Relaxed crystal structures

Hf3TiO2N4 (Ibca), relaxed in r2SCAN:
{"group": "Ibca", "cell": {"a": 9.856, "b": 9.91, "c": 9.917}, "sites": [["Ti", "8b", 0.25, 0.25, 0.25], ["Hf", "8c", 0.965, 0, 0.25], ["Hf", "8d", 0.25, 0.9676, 0], ["Hf", "8e", 0, 0.25, 0.9543], ["O", "16f", 0.3945, 0.1602, 0.3792], ["N", "16f", 0.3754, 0.3872, 0.1576], ["N", "16f", 0.1588, 0.3813, 0.3847]]}

Hf15TiO9N15 (R3), relaxed in r2SCAN:
{"group": "R3", "cell": {"a": 14.266, "c": 8.563}, "sites": [["Ti", "3a", 0, 0, -0.0003], ["Hf", "9b", -0.0068, 0.496, 0], ["Hf", "9b", 0.1062, 0.1782, 0.6441], ["Hf", "9b", 0.8907, 0.8161, 0.3576], ["Hf", "9b", 0.2288, 0.985, 0.0218], ["Hf", "9b", 0.7713, 0.0164, 0.979], ["O", "9b", 0.9196, 0.068, 0.1145], ["O", "9b", 0.0804, 0.9308, 0.8868], ["O", "9b", 0.8369, 0.9376, 0.3856], ["N", "9b", 0.1614, 0.063, 0.6073], ["N", "9b", 0.1882, 0.3273, 0.0829], ["N", "9b", 0.8114, 0.6722, 0.9161], ["N", "9b", 0.7289, -0.0001, 0.7434], ["N", "9b", 0.2696, 0.0004, 0.2593]]}

Hf17TiO19N11 (Cm), relaxed in r2SCAN:
{"group": "Cm", "cell": {"a": 10.407, "b": 12.08, "c": 10.528, "beta": 90.09}, "sites": [["Ti", "2a", 0.1326, 0, 0.5661], ["Hf", "4b", 0.1436, 0.3325, 0.5664], ["Hf", "2a", 0.8543, 0, 0.0655], ["Hf", "4b", 0.8576, 0.3374, 0.0661], ["Hf", "2a", 0.145, 0, 0.9395], ["Hf", "4b", 0.1423, 0.3326, 0.9311], ["Hf", "2a", 0.8614, 0, 0.4304], ["Hf", "4b", 0.8555, 0.3309, 0.4326], ["Hf", "2a", 0.1914, 0, 0.249], ["Hf", "4b", 0.1909, 0.3332, 0.254], ["Hf", "2a", 0.8112, 0, 0.7552], ["Hf", "4b", 0.8078, 0.3312, 0.7526], ["N", "2a", 0.763, 0, 0.2477], ["N", "4b", 0.7628, 0.3331, 0.2503], ["O", "2a", 0.2378, 0, 0.7443], ["N", "4b", 0.2411, 0.333, 0.745], ["O", "2a", 0.0457, 0, 0.1151], ["O", "4b", 0.0492, 0.3316, 0.1125], ["O", "2a", 0.9573, 0, 0.614], ["O", "4b", 0.9523, 0.338, 0.6133], ["O", "2a", 0.0467, 0, 0.3841], ["O", "4b", 0.0425, 0.3338, 0.3825], ["O", "2a", 0.9568, 0, 0.8843], ["O", "4b", 0.9567, 0.332, 0.88], ["N", "2a", 0.3059, 0, 0.0745], ["O", "4b", 0.3056, 0.3335, 0.074], ["O", "2a", 0.6927, 0, 0.574], ["O", "4b", 0.6935, 0.3357, 0.5736], ["O", "2a", 0.2972, 0, 0.4326], ["N", "4b", 0.2995, 0.3332, 0.4319], ["N", "2a", 0.7015, 0, 0.9278], ["N", "4b", 0.7017, 0.3336, 0.9252]]}

Hf29TiO32N18 (Cm), relaxed in r2SCAN:
{"group": "Cm", "cell": {"a": 10.429, "b": 20.132, "c": 10.547, "beta": 90.09}, "sites": [["Ti", "2a", 0.1338, 0, 0.5597], ["Hf", "4b", 0.1428, 0.1983, 0.5666], ["Hf", "4b", 0.1425, 0.3998, 0.5666], ["Hf", "2a", 0.8553, 0, 0.0671], ["Hf", "4b", 0.8576, 0.2, 0.067], ["Hf", "4b", 0.8581, 0.4003, 0.0661], ["Hf", "2a", 0.1403, 0, 0.9326], ["Hf", "4b", 0.1429, 0.1999, 0.931], ["Hf", "4b", 0.1426, 0.3999, 0.9308], ["Hf", "2a", 0.8608, 0, 0.4348], ["Hf", "4b", 0.8574, 0.1996, 0.4313], ["Hf", "4b", 0.8556, 0.3988, 0.433], ["Hf", "2a", 0.1876, 0, 0.2531], ["Hf", "4b", 0.1912, 0.1999, 0.2544], ["Hf", "4b", 0.1907, 0.4003, 0.2556], ["Hf", "2a", 0.8084, 0, 0.7527], ["Hf", "4b", 0.809, 0.1999, 0.7543], ["Hf", "4b", 0.8078, 0.3994, 0.7523], ["N", "2a", 0.7611, 0, 0.2459], ["N", "4b", 0.7627, 0.2002, 0.246], ["N", "4b", 0.7626, 0.4009, 0.2473], ["O", "2a", 0.2444, 0, 0.7541], ["N", "4b", 0.2389, 0.1997, 0.7465], ["N", "4b", 0.2364, 0.3996, 0.7463], ["O", "2a", 0.0502, 0, 0.1112], ["O", "4b", 0.0493, 0.1996, 0.1126], ["O", "4b", 0.0484, 0.4, 0.1127], ["O", "2a", 0.9454, 0, 0.6154], ["O", "4b", 0.9517, 0.1994, 0.613], ["O", "4b", 0.9513, 0.4022, 0.6134], ["O", "2a", 0.0429, 0, 0.3768], ["O", "4b", 0.0435, 0.1993, 0.3819], ["O", "4b", 0.0418, 0.3987, 0.3824], ["O", "2a", 0.9563, 0, 0.882], ["O", "4b", 0.9574, 0.2003, 0.8817], ["O", "4b", 0.9564, 0.3994, 0.8811], ["O", "2a", 0.3094, 0, 0.0728], ["O", "4b", 0.3096, 0.1994, 0.0743], ["O", "4b", 0.3101, 0.3998, 0.0744], ["O", "2a", 0.6862, 0, 0.5743], ["O", "4b", 0.6903, 0.2008, 0.5738], ["O", "4b", 0.6969, 0.4006, 0.5738], ["O", "2a", 0.3059, 0, 0.4247], ["N", "4b", 0.2983, 0.1999, 0.4301], ["N", "4b", 0.2966, 0.4, 0.4312], ["N", "2a", 0.7022, 0, 0.9326], ["N", "4b", 0.7036, 0.2003, 0.9309], ["N", "4b", 0.7026, 0.4007, 0.9286]]}

Al13TiO7N9 (Pm), relaxed in r2SCAN:
{"group": "Pm", "cell": {"a": 5.35, "b": 6.119, "c": 19.312, "beta": 100.86}, "sites": [["Al", "1a", 0.083, 0, 0.8515], ["Al", "1a", 0.1154, 0, 0.414], ["Al", "1a", 0.3246, 0, 0.7195], ["Al", "1a", 0.5, 0, 0], ["Al", "1a", 0.6794, 0, 0.2801], ["Al", "1a", 0.8985, 0, 0.5926], ["Al", "1a", 0.9171, 0, 0.1489], ["Al", "1b", 0.0827, 0.5, 0.8547], ["Al", "1b", 0.115, 0.5, 0.4141], ["Al", "1b", 0.3237, 0.5, 0.7202], ["Al", "1b", 0.5, 0.5, 0.0001], ["Al", "1b", 0.6802, 0.5, 0.279], ["Al", "1b", 0.8987, 0.5, 0.5924], ["Al", "1b", 0.9173, 0.5, 0.1459], ["Al", "2c", 0.1733, 0.2506, 0.2797], ["Al", "2c", 0.3979, 0.2502, 0.585], ["Al", "2c", 0.4229, 0.2495, 0.1474], ["Al", "2c", 0.575, 0.2497, 0.8531], ["Al", "2c", 0.6323, 0.25, 0.458], ["Al", "2c", 0.8202, 0.2506, 0.7227], ["Ti", "2c", 0.0003, 0.2276, 0.0005], ["O", "1a", 0.1841, 0, 0.9442], ["O", "1a", 0.2131, 0, 0.5705], ["O", "1a", 0.7852, 0, 0.4333], ["O", "1a", 0.815, 0, 0.0568], ["O", "1b", 0.1629, 0.5, 0.9484], ["O", "1b", 0.2129, 0.5, 0.5702], ["O", "1b", 0.7857, 0.5, 0.4338], ["O", "1b", 0.8372, 0.5, 0.0527], ["O", "2c", 0.3935, 0.252, 0.0541], ["O", "2c", 0.5243, 0.2508, 0.3018], ["O", "2c", 0.6071, 0.2516, 0.947], ["N", "1a", 0.0302, 0, 0.3115], ["N", "1a", 0.3913, 0, 0.8185], ["N", "1a", 0.6087, 0, 0.1822], ["N", "1a", 0.9674, 0, 0.6909], ["N", "1b", 0.0297, 0.5, 0.3118], ["N", "1b", 0.3891, 0.5, 0.8198], ["N", "1b", 0.6105, 0.5, 0.1808], ["N", "1b", 0.9675, 0.5, 0.6906], ["N", "2c", 0.1103, 0.2506, 0.1795], ["N", "2c", 0.2879, 0.25, 0.4412], ["N", "2c", 0.4683, 0.2506, 0.6864], ["N", "2c", 0.7185, 0.2499, 0.5582], ["N", "2c", 0.889, 0.2506, 0.8227]]}
